Relaxed surfaces of CuIn4Nb5O20 (P-1)

Miller indices refer to the conventional cell with roughly a = 11.4 Å, b = 5.8 Å, c = 10.8 Å, alpha = 90.0°, beta = 92.5°, gamma = 90.0°. A slab's termination, or an adsorbate's site, needn't be the most stable one. Unless it was free, the lattice is the bulk crystal's, which may come from another functional.

A (010) slab with H added as an adsorbate (4 Cu, 1 H, 16 In, 20 Nb and 80 O atoms, net moment 7 μB), relaxed in r2SCAN with the first 40 atoms held:
121
Lattice="10.828 0 0 -0.4987 11.3529 0 0 0 25.084" pbc="T T F"
O 6.943 9.916 6.127
O 0.863 0.824 6.187
O 8.766 1.539 6.249
O 5.048 3.112 6.186
O 6.474 5.973 6.183
O 2.714 7.549 6.205
O -0.235 8.221 6.167
O 4.009 10.533 6.176
O 2.026 3.728 6.33
O 9.486 5.322 6.358
In 8.788 9.135 6.67
In 6.898 2.345 6.797
Cu 0.334 4.511 6.788
In 4.606 6.767 6.766
In 2.169 11.305 6.777
Nb 10.256 1.204 7.313
Nb 3.572 3.394 7.31
Nb 7.94 5.73 7.325
Nb 1.214 7.813 7.269
Nb 5.492 10.223 7.259
O 1.035 5.909 7.813
O 8.058 7.612 7.812
O 5.258 8.363 7.847
O 1.429 9.71 7.824
O 9.49 10.654 7.83
O 6.244 0.727 7.857
O 3.405 1.513 7.866
O 10.511 3.13 7.888
O 7.685 3.867 7.922
O 3.843 5.251 7.891
O 0.804 0.717 8.969
O 8.945 1.62 9.02
O 5.044 3.002 8.961
O 6.471 6.087 8.953
O 2.578 7.491 8.963
O -0.153 8.203 9.047
O 6.884 9.85 8.969
O 4.09 10.599 8.964
O 2.303 3.735 9.068
O 9.238 5.439 9.136
Nb 0.058 10.125 9.435
Nb 4.799 1.129 9.489
Nb 9.094 3.542 9.521
Nb 2.373 5.619 9.502
Nb 6.744 7.965 9.465
In 8.128 0.068 10.184
In 5.752 4.549 10.204
In 3.366 9.044 10.167
In 1.476 2.226 10.262
Cu 9.985 6.793 10.4
O 6.277 1.04 10.644
O 3.882 5.55 10.629
O 8.241 7.75 10.592
O 5.238 8.052 10.603
O 1.519 10.08 10.611
O 9.436 10.333 10.603
O 3.355 1.261 10.681
O 10.532 3.346 10.722
O 7.605 3.545 10.675
O 0.871 5.788 10.668
O 5.056 3.289 11.941
O 2.69 7.772 11.891
O -0.215 7.995 11.877
O 6.941 10.09 11.875
O 4.007 10.298 11.915
O 0.864 1.003 11.984
O 8.771 1.247 11.998
O 2.058 3.612 12.019
O 9.422 5.556 11.984
O 6.444 5.783 11.973
Cu 0.307 4.559 12.207
In 4.58 6.808 12.306
In 8.796 9.086 12.305
In 6.942 2.34 12.396
In 2.179 11.287 12.383
Nb 3.574 3.381 13.091
Nb 7.93 5.757 13.14
Nb 1.242 7.832 13.07
Nb 5.505 10.257 13.053
Nb 10.244 1.192 13.156
O 10.458 3.124 13.528
O 6.2 0.762 13.583
O 3.361 1.517 13.623
O 3.908 5.277 13.592
O 0.934 5.915 13.576
O 7.993 7.623 13.58
O 5.267 8.344 13.566
O 1.418 9.722 13.595
O 9.501 10.575 13.597
O 7.64 3.854 13.708
O 2.718 7.454 14.602
O 5.066 2.954 14.709
O 6.799 9.874 14.685
O 4.023 10.637 14.671
O 0.745 0.656 14.775
O 8.897 1.597 14.773
O 2.385 3.782 14.834
O 9.225 5.401 14.805
O 6.506 6.117 14.81
O -0.143 8.176 14.757
Nb 4.813 1.111 15.306
Nb 9.172 3.493 15.301
Cu -0.083 6.265 15.342
Nb 6.469 8.001 15.262
Nb -0.044 10.049 15.257
Nb 2.817 5.604 15.356
In 3.188 9.103 15.732
In 8.091 0.029 15.805
In 1.583 2.18 15.829
In 5.991 4.405 15.794
O 4.985 8.266 16.322
O 6.28 0.819 16.408
O 10.662 3.175 16.358
O 1.377 6.038 16.429
O 1.421 9.887 16.394
O 9.319 10.381 16.399
O 3.381 1.388 16.455
O 7.753 3.648 16.495
O 4.224 5.283 16.484
O 7.825 8.115 16.563
H 8.548 8.755 16.705

A (010) slab with H added as an adsorbate (4 Cu, 1 H, 16 In, 20 Nb and 80 O atoms, net moment 7 μB), relaxed in r2SCAN with the first 40 atoms held:
121
Lattice="10.828 0 0 -0.4987 11.3529 0 0 0 25.084" pbc="T T F"
O 6.943 9.916 6.127
O 0.863 0.824 6.187
O 8.766 1.539 6.249
O 5.048 3.112 6.186
O 6.474 5.973 6.183
O 2.714 7.549 6.205
O -0.235 8.221 6.167
O 4.009 10.533 6.176
O 2.026 3.728 6.33
O 9.486 5.322 6.358
In 8.788 9.135 6.67
In 6.898 2.345 6.797
Cu 0.334 4.511 6.788
In 4.606 6.767 6.766
In 2.169 11.305 6.777
Nb 10.256 1.204 7.313
Nb 3.572 3.394 7.31
Nb 7.94 5.73 7.325
Nb 1.214 7.813 7.269
Nb 5.492 10.223 7.259
O 1.035 5.909 7.813
O 8.058 7.612 7.812
O 5.258 8.363 7.847
O 1.429 9.71 7.824
O 9.49 10.654 7.83
O 6.244 0.727 7.857
O 3.405 1.513 7.866
O 10.511 3.13 7.888
O 7.685 3.867 7.922
O 3.843 5.251 7.891
O 0.804 0.717 8.969
O 8.945 1.62 9.02
O 5.044 3.002 8.961
O 6.471 6.087 8.953
O 2.578 7.491 8.963
O -0.153 8.203 9.047
O 6.884 9.85 8.969
O 4.09 10.599 8.964
O 2.303 3.735 9.068
O 9.238 5.439 9.136
Nb 0.06 10.123 9.433
Nb 4.797 1.124 9.485
Nb 9.088 3.543 9.525
Nb 2.376 5.62 9.504
Nb 6.744 7.964 9.471
In 8.129 0.06 10.189
In 5.736 4.553 10.197
In 3.371 9.036 10.193
In 1.475 2.226 10.255
Cu 9.979 6.797 10.396
O 6.279 1.04 10.639
O 3.873 5.564 10.647
O 0.867 5.795 10.642
O 8.241 7.761 10.59
O 5.239 8.053 10.614
O 1.527 10.079 10.602
O 9.44 10.334 10.605
O 3.358 1.262 10.679
O 10.533 3.358 10.731
O 7.597 3.545 10.666
O 6.43 5.774 11.937
O -0.23 8.003 11.876
O 6.943 10.092 11.902
O 4.032 10.317 11.928
O 0.866 1.014 11.97
O 8.777 1.254 11.983
O 5.055 3.304 11.951
O 2.068 3.595 11.999
O 9.435 5.554 11.961
O 2.705 7.817 11.972
Cu 0.326 4.562 12.199
In 4.589 6.813 12.337
In 8.812 9.123 12.332
In 6.93 2.304 12.377
In 2.175 11.283 12.376
Nb 10.248 1.214 13.146
Nb 3.567 3.348 13.089
Nb 7.92 5.708 13.096
Nb 1.192 7.832 13.094
Nb 5.502 10.224 13.089
O 10.451 3.148 13.529
O 1.078 5.928 13.462
O 7.997 7.596 13.518
O 6.213 0.757 13.613
O 3.42 1.497 13.601
O 7.678 3.822 13.642
O 3.819 5.288 13.614
O 5.241 8.348 13.617
O 1.408 9.761 13.583
O 9.504 10.63 13.619
O 0.82 0.704 14.735
O 5.04 2.99 14.726
O 6.434 6.093 14.691
O -0.16 8.274 14.743
O 6.889 9.838 14.708
O 4.072 10.632 14.723
O 8.919 1.628 14.784
O 2.263 3.736 14.769
O 9.217 5.383 14.784
O 2.576 7.486 14.783
Nb 2.543 5.607 15.178
Nb 4.848 1.125 15.318
Nb 9.108 3.533 15.298
Nb 6.698 7.958 15.274
Nb 0.071 10.133 15.29
In 8.162 0.022 15.803
In 5.814 4.523 15.814
Cu 9.895 6.864 15.784
In 3.402 9.058 15.83
In 1.547 2.188 15.895
O 0.803 5.857 16.259
O 8.222 7.648 16.252
O 6.323 0.819 16.403
O 10.639 3.257 16.404
O 7.639 3.742 16.429
O 3.929 5.342 16.364
O 5.231 8.259 16.413
O 1.563 9.863 16.382
O 9.459 10.537 16.412
O 3.394 1.433 16.452
H 0.447 4.977 16.518

A (010) slab (4 Cu, 16 In, 20 Nb and 80 O atoms, net moment 8 μB), relaxed in r2SCAN with the first 40 atoms held:
120
Lattice="10.828 0 0 -0.4987 11.3529 0 0 0 25.084" pbc="T T F"
O 6.943 9.916 6.127
O 0.863 0.824 6.187
O 8.766 1.539 6.249
O 5.048 3.112 6.186
O 6.474 5.973 6.183
O 2.714 7.549 6.205
O -0.235 8.221 6.167
O 4.009 10.533 6.176
O 2.026 3.728 6.33
O 9.486 5.322 6.358
In 8.788 9.135 6.67
In 6.898 2.345 6.797
Cu 0.334 4.511 6.788
In 4.606 6.767 6.766
In 2.169 11.305 6.777
Nb 10.256 1.204 7.313
Nb 3.572 3.394 7.31
Nb 7.94 5.73 7.325
Nb 1.214 7.813 7.269
Nb 5.492 10.223 7.259
O 1.035 5.909 7.813
O 8.058 7.612 7.812
O 5.258 8.363 7.847
O 1.429 9.71 7.824
O 9.49 10.654 7.83
O 6.244 0.727 7.857
O 3.405 1.513 7.866
O 10.511 3.13 7.888
O 7.685 3.867 7.922
O 3.843 5.251 7.891
O 0.804 0.717 8.969
O 8.945 1.62 9.02
O 5.044 3.002 8.961
O 6.471 6.087 8.953
O 2.578 7.491 8.963
O -0.153 8.203 9.047
O 6.884 9.85 8.969
O 4.09 10.599 8.964
O 2.303 3.735 9.068
O 9.238 5.439 9.136
Nb 0.066 10.123 9.437
Nb 4.798 1.126 9.49
Nb 9.082 3.546 9.532
Nb 2.385 5.619 9.511
Nb 6.738 7.963 9.478
In 8.125 0.061 10.191
In 5.733 4.552 10.203
In 3.381 9.039 10.188
In 1.479 2.224 10.263
Cu 9.981 6.799 10.392
O 6.279 1.041 10.643
O 0.869 5.79 10.64
O 8.24 7.761 10.592
O 5.243 8.047 10.625
O 1.53 10.084 10.605
O 9.441 10.342 10.603
O 3.358 1.254 10.679
O 10.53 3.351 10.732
O 7.594 3.546 10.672
O 3.876 5.56 10.652
O 9.436 5.561 11.943
O 6.429 5.79 11.933
O 2.711 7.805 11.913
O -0.225 8 11.853
O 6.947 10.099 11.906
O 4.026 10.312 11.941
O 0.863 1.01 11.984
O 8.774 1.268 11.981
O 5.061 3.304 11.961
O 2.065 3.59 11.995
Cu 0.324 4.553 12.193
In 8.826 9.128 12.321
In 6.923 2.312 12.397
In 4.571 6.799 12.381
In 2.178 11.289 12.394
Nb 10.238 1.229 13.148
Nb 3.566 3.387 13.107
Nb 7.92 5.732 13.073
Nb 1.224 7.806 13.054
Nb 5.506 10.226 13.095
O 1.068 5.912 13.447
O 10.458 3.148 13.539
O 8.003 7.616 13.516
O 6.215 0.753 13.622
O 3.421 1.5 13.615
O 7.727 3.859 13.622
O 3.835 5.263 13.632
O 5.264 8.35 13.62
O 1.361 9.731 13.567
O 9.501 10.635 13.618
O 5.048 2.987 14.739
O 6.461 6.102 14.694
O 2.623 7.486 14.662
O -0.207 8.222 14.699
O 6.901 9.84 14.718
O 4.06 10.622 14.728
O 0.815 0.698 14.757
O 8.875 1.641 14.764
O 2.246 3.74 14.774
O 9.267 5.445 14.772
Nb 4.812 1.128 15.325
Nb 9.089 3.54 15.316
Nb 2.365 5.624 15.261
Nb 6.732 7.96 15.273
Nb 0.046 10.151 15.274
In 8.133 0.048 15.809
In 5.696 4.586 15.817
Cu 9.967 6.844 15.796
In 3.402 9.009 15.79
In 1.515 2.219 15.916
O 0.819 6.032 16.224
O 8.277 7.627 16.255
O 1.536 9.815 16.339
O 6.292 0.816 16.411
O 10.537 3.131 16.421
O 7.59 3.805 16.38
O 3.83 5.379 16.404
O 5.254 8.24 16.395
O 9.439 10.529 16.4
O 3.361 1.435 16.457
